Relaxed structures from a DFT study of pyridine adsorbed on Ge(100)-(2×1), with one H on each dimer atom

They can include metastable forms and reference structures, such as a clean host or a free molecule. Learned potentials proposed many of the starting structures, and made any amorphous part.

A slab (C5Ge56H29N), relaxed in r2SCAN+rVV10 with the first 32 atoms held:
91
Lattice="11.3135 0 0 0 11.3135 0 0 0 32" pbc="T T F"
H 3.677 0.849 5.007
H 9.331 0.846 5
H 4.808 1.98 5.007
H 10.467 1.982 5
H 0.846 3.674 5
H 6.505 3.677 5.007
H 1.982 4.811 5
H 7.637 4.808 5.007
H 3.674 6.503 5
H 9.334 6.505 5.007
H 4.811 7.639 5
H 10.465 7.637 5.007
H 0.849 9.334 5.007
H 6.503 9.331 5
H 1.98 10.465 5.007
H 7.639 10.467 5
Ge 2.828 0 5.937
Ge 8.485 0 5.937
Ge 0 2.828 5.937
Ge 5.657 2.828 5.937
Ge 2.828 5.657 5.937
Ge 8.485 5.657 5.937
Ge 0 8.485 5.937
Ge 5.657 8.485 5.937
Ge 1.414 1.414 7.352
Ge 7.071 1.414 7.352
Ge 4.243 4.243 7.352
Ge 9.899 4.243 7.352
Ge 1.414 7.071 7.352
Ge 7.071 7.071 7.352
Ge 4.243 9.899 7.352
Ge 9.899 9.899 7.352
Ge 11.291 0.025 8.757
Ge 8.507 2.809 8.759
Ge 2.803 2.851 8.756
Ge 0.019 5.635 8.759
Ge 5.639 5.679 8.759
Ge 2.854 8.462 8.757
Ge 8.463 8.503 8.759
Ge 5.68 11.288 8.757
Ge 4.241 1.412 10.076
Ge 7.075 4.246 10.09
Ge 9.896 7.066 10.09
Ge 1.416 9.901 10.076
Ge 9.899 1.418 10.254
Ge 1.411 4.242 10.254
Ge 4.248 7.07 10.254
Ge 7.072 9.894 10.254
Ge 2.829 -0.001 11.44
Ge 5.653 2.825 11.434
Ge 0.003 8.488 11.434
Ge 8.487 5.655 11.469
Ge 8.486 -0.001 11.705
Ge 11.309 2.833 11.722
Ge 2.829 5.656 11.705
Ge 5.663 8.479 11.722
Ge 1.498 1.331 12.999
Ge 6.989 1.497 12.986
Ge 4.327 4.16 12.989
Ge 9.818 4.324 13.035
Ge 7.155 6.986 13.033
Ge 1.331 7.153 12.986
Ge 9.981 9.815 12.989
Ge 4.16 9.981 12.999
Ge 5.129 0.533 14.25
Ge 2.295 9.013 14.25
Ge 3.363 2.298 14.251
Ge 7.94 3.346 14.27
Ge 6.18 5.109 14.271
Ge 10.796 6.202 14.271
Ge 9.033 7.962 14.272
Ge 0.53 10.778 14.251
H 5.509 0.159 15.695
H 2.989 2.677 15.696
H 8.284 2.899 15.699
H 5.744 5.459 15.702
H 11.243 5.858 15.699
H 8.683 8.398 15.703
H 2.669 8.633 15.695
H 0.152 11.152 15.696
N 8.541 5.609 16.946
H 9.995 4.155 17.025
H 7.088 7.058 17.086
C 9.347 4.789 17.623
C 7.734 6.399 17.657
C 9.384 4.721 19.009
C 7.695 6.406 19.045
H 10.06 4.034 19.502
H 7.018 7.071 19.566
C 8.538 5.548 19.736
H 8.536 5.525 20.819

A slab (C5Ge56H29N), relaxed in r2SCAN+rVV10 with the first 32 atoms held:
91
Lattice="11.3135 0 0 0 11.3135 0 0 0 32" pbc="T T F"
H 3.677 0.849 5.007
H 9.331 0.846 5
H 4.808 1.98 5.007
H 10.467 1.982 5
H 0.846 3.674 5
H 6.505 3.677 5.007
H 1.982 4.811 5
H 7.637 4.808 5.007
H 3.674 6.503 5
H 9.334 6.505 5.007
H 4.811 7.639 5
H 10.465 7.637 5.007
H 0.849 9.334 5.007
H 6.503 9.331 5
H 1.98 10.465 5.007
H 7.639 10.467 5
Ge 2.828 0 5.937
Ge 8.485 0 5.937
Ge 0 2.828 5.937
Ge 5.657 2.828 5.937
Ge 2.828 5.657 5.937
Ge 8.485 5.657 5.937
Ge 0 8.485 5.937
Ge 5.657 8.485 5.937
Ge 1.414 1.414 7.352
Ge 7.071 1.414 7.352
Ge 4.243 4.243 7.352
Ge 9.899 4.243 7.352
Ge 1.414 7.071 7.352
Ge 7.071 7.071 7.352
Ge 4.243 9.899 7.352
Ge 9.899 9.899 7.352
Ge 11.289 0.022 8.759
Ge 2.808 2.849 8.757
Ge 8.507 2.804 8.758
Ge 0.021 5.635 8.757
Ge 5.636 5.678 8.758
Ge 2.849 8.464 8.757
Ge 8.463 8.51 8.758
Ge 5.681 11.292 8.758
Ge 4.247 1.416 10.083
Ge 7.069 4.238 10.084
Ge 9.901 7.075 10.082
Ge 1.412 9.899 10.084
Ge 1.411 4.238 10.249
Ge 4.246 7.074 10.249
Ge 9.893 1.408 10.257
Ge 7.08 9.909 10.256
Ge 2.83 0.001 11.439
Ge 8.486 5.657 11.437
Ge 5.667 2.818 11.454
Ge 11.308 8.491 11.451
Ge 8.486 0.003 11.739
Ge 11.307 2.822 11.71
Ge 2.829 5.654 11.696
Ge 5.664 8.494 11.703
Ge 1.493 1.327 12.996
Ge 6.994 1.499 13.04
Ge 4.32 4.164 12.985
Ge 9.81 4.32 12.995
Ge 7.157 6.996 12.989
Ge 1.339 7.146 12.985
Ge 9.984 9.818 13.031
Ge 4.17 9.987 12.993
Ge 3.348 2.308 14.247
Ge 6.172 5.146 14.239
Ge 10.797 6.173 14.243
Ge 2.318 9 14.24
Ge 5.108 0.544 14.266
Ge 7.935 3.39 14.266
Ge 9.031 7.929 14.257
Ge 0.561 10.762 14.26
H 5.425 0.178 15.724
H 2.969 2.686 15.691
H 8.285 3.098 15.73
H 5.793 5.529 15.682
H 11.171 5.797 15.689
H 8.668 8.249 15.716
H 2.695 8.623 15.685
H 0.247 11.114 15.721
N 8.581 0.307 16.291
H 10.037 1.757 16.424
H 7.186 10.111 16.373
C 7.964 10.625 16.929
C 9.541 0.952 16.958
C 8.266 10.236 18.228
C 9.918 0.643 18.259
H 10.708 1.204 18.742
H 7.729 9.416 18.688
C 9.266 10.917 18.907
H 9.532 10.644 19.922

A slab (C5Ge56H29N), relaxed in r2SCAN+rVV10 with the first 32 atoms held:
91
Lattice="11.3135 0 0 0 11.3135 0 0 0 32" pbc="T T F"
H 3.677 0.849 5.007
H 9.331 0.846 5
H 4.808 1.98 5.007
H 10.467 1.982 5
H 0.846 3.674 5
H 6.505 3.677 5.007
H 1.982 4.811 5
H 7.637 4.808 5.007
H 3.674 6.503 5
H 9.334 6.505 5.007
H 4.811 7.639 5
H 10.465 7.637 5.007
H 0.849 9.334 5.007
H 6.503 9.331 5
H 1.98 10.465 5.007
H 7.639 10.467 5
Ge 2.828 0 5.937
Ge 8.485 0 5.937
Ge 0 2.828 5.937
Ge 5.657 2.828 5.937
Ge 2.828 5.657 5.937
Ge 8.485 5.657 5.937
Ge 0 8.485 5.937
Ge 5.657 8.485 5.937
Ge 1.414 1.414 7.352
Ge 7.071 1.414 7.352
Ge 4.243 4.243 7.352
Ge 9.899 4.243 7.352
Ge 1.414 7.071 7.352
Ge 7.071 7.071 7.352
Ge 4.243 9.899 7.352
Ge 9.899 9.899 7.352
Ge 11.292 0.021 8.758
Ge 2.807 2.85 8.757
Ge 8.507 2.807 8.757
Ge 0.021 5.635 8.758
Ge 5.635 5.681 8.758
Ge 2.852 8.464 8.756
Ge 8.463 8.507 8.759
Ge 5.679 11.29 8.758
Ge 4.242 1.412 10.083
Ge 7.072 4.245 10.082
Ge 9.899 7.071 10.086
Ge 1.418 9.901 10.082
Ge 9.896 1.412 10.251
Ge 1.415 4.243 10.251
Ge 4.248 7.079 10.253
Ge 7.07 9.898 10.257
Ge 5.659 2.828 11.438
Ge 8.481 5.66 11.45
Ge 0.006 8.487 11.441
Ge 2.831 11.31 11.449
Ge 8.483 -0.001 11.715
Ge 11.311 2.825 11.705
Ge 2.832 5.664 11.703
Ge 5.657 8.491 11.726
Ge 1.492 1.333 12.996
Ge 6.981 1.494 13.002
Ge 4.324 4.165 12.985
Ge 9.821 4.322 12.995
Ge 7.155 6.993 13.018
Ge 1.341 7.157 12.997
Ge 9.985 9.814 12.997
Ge 4.166 9.992 13.02
Ge 3.35 2.313 14.244
Ge 10.794 6.183 14.247
Ge 5.112 0.554 14.271
Ge 7.958 3.354 14.251
Ge 6.189 5.114 14.253
Ge 9.035 7.946 14.256
Ge 2.301 9.018 14.267
Ge 0.531 10.782 14.259
H 5.457 0.209 15.722
H 2.97 2.704 15.683
H 8.329 2.982 15.7
H 5.803 5.451 15.704
H 11.169 5.806 15.692
H 8.712 8.313 15.707
H 2.668 8.636 15.712
H 0.148 11.159 15.703
H 5.35 7.566 16.765
N 6.326 9.376 16.834
H 7.449 11.09 17.029
C 6.199 8.097 17.187
C 7.359 10.051 17.338
C 7.081 7.443 18.038
C 8.291 9.495 18.206
H 6.931 6.398 18.28
C 8.148 8.161 18.562
H 9.111 10.093 18.582
H 8.858 7.687 19.23

A slab (C5Ge56H29N), relaxed in r2SCAN+rVV10 with the first 32 atoms held:
91
Lattice="11.3135 0 0 0 11.3135 0 0 0 32" pbc="T T F"
H 3.677 0.849 5.007
H 9.331 0.846 5
H 4.808 1.98 5.007
H 10.467 1.982 5
H 0.846 3.674 5
H 6.505 3.677 5.007
H 1.982 4.811 5
H 7.637 4.808 5.007
H 3.674 6.503 5
H 9.334 6.505 5.007
H 4.811 7.639 5
H 10.465 7.637 5.007
H 0.849 9.334 5.007
H 6.503 9.331 5
H 1.98 10.465 5.007
H 7.639 10.467 5
Ge 2.828 0 5.937
Ge 8.485 0 5.937
Ge 0 2.828 5.937
Ge 5.657 2.828 5.937
Ge 2.828 5.657 5.937
Ge 8.485 5.657 5.937
Ge 0 8.485 5.937
Ge 5.657 8.485 5.937
Ge 1.414 1.414 7.352
Ge 7.071 1.414 7.352
Ge 4.243 4.243 7.352
Ge 9.899 4.243 7.352
Ge 1.414 7.071 7.352
Ge 7.071 7.071 7.352
Ge 4.243 9.899 7.352
Ge 9.899 9.899 7.352
Ge 11.292 0.021 8.758
Ge 2.807 2.849 8.758
Ge 8.507 2.807 8.757
Ge 0.02 5.635 8.759
Ge 5.635 5.681 8.758
Ge 2.852 8.464 8.757
Ge 8.463 8.507 8.759
Ge 5.679 11.289 8.759
Ge 4.241 1.41 10.083
Ge 7.072 4.245 10.081
Ge 9.898 7.071 10.087
Ge 1.417 9.9 10.083
Ge 9.895 1.411 10.251
Ge 1.415 4.243 10.251
Ge 4.248 7.079 10.254
Ge 7.07 9.896 10.257
Ge 5.659 2.827 11.436
Ge 0.004 8.486 11.443
Ge 8.48 5.659 11.45
Ge 2.832 11.308 11.451
Ge 11.311 2.824 11.704
Ge 2.832 5.664 11.703
Ge 5.657 8.49 11.728
Ge 8.483 11.311 11.715
Ge 1.49 1.332 12.995
Ge 6.981 1.493 13
Ge 4.323 4.164 12.983
Ge 9.821 4.321 12.994
Ge 7.154 6.991 13.02
Ge 1.341 7.157 12.998
Ge 9.983 9.813 13.002
Ge 4.166 9.991 13.025
Ge 3.348 2.314 14.241
Ge 7.959 3.351 14.25
Ge 10.794 6.18 14.248
Ge 5.111 0.558 14.27
Ge 6.189 5.109 14.252
Ge 9.034 7.943 14.261
Ge 2.3 9.017 14.269
Ge 0.531 10.782 14.261
H 5.452 0.234 15.725
H 2.97 2.703 15.682
H 8.33 2.978 15.698
H 5.801 5.436 15.705
H 11.17 5.802 15.693
H 8.709 8.304 15.713
H 2.664 8.635 15.715
H 0.149 11.161 15.704
H 5.286 7.539 16.715
N 6.263 9.347 16.776
H 7.38 11.064 16.97
C 6.123 8.075 17.152
C 7.281 10.032 17.299
C 6.978 7.439 18.044
C 8.184 9.493 18.206
H 6.819 6.4 18.304
C 8.029 8.167 18.586
H 8.993 10.099 18.595
H 8.717 7.708 19.286
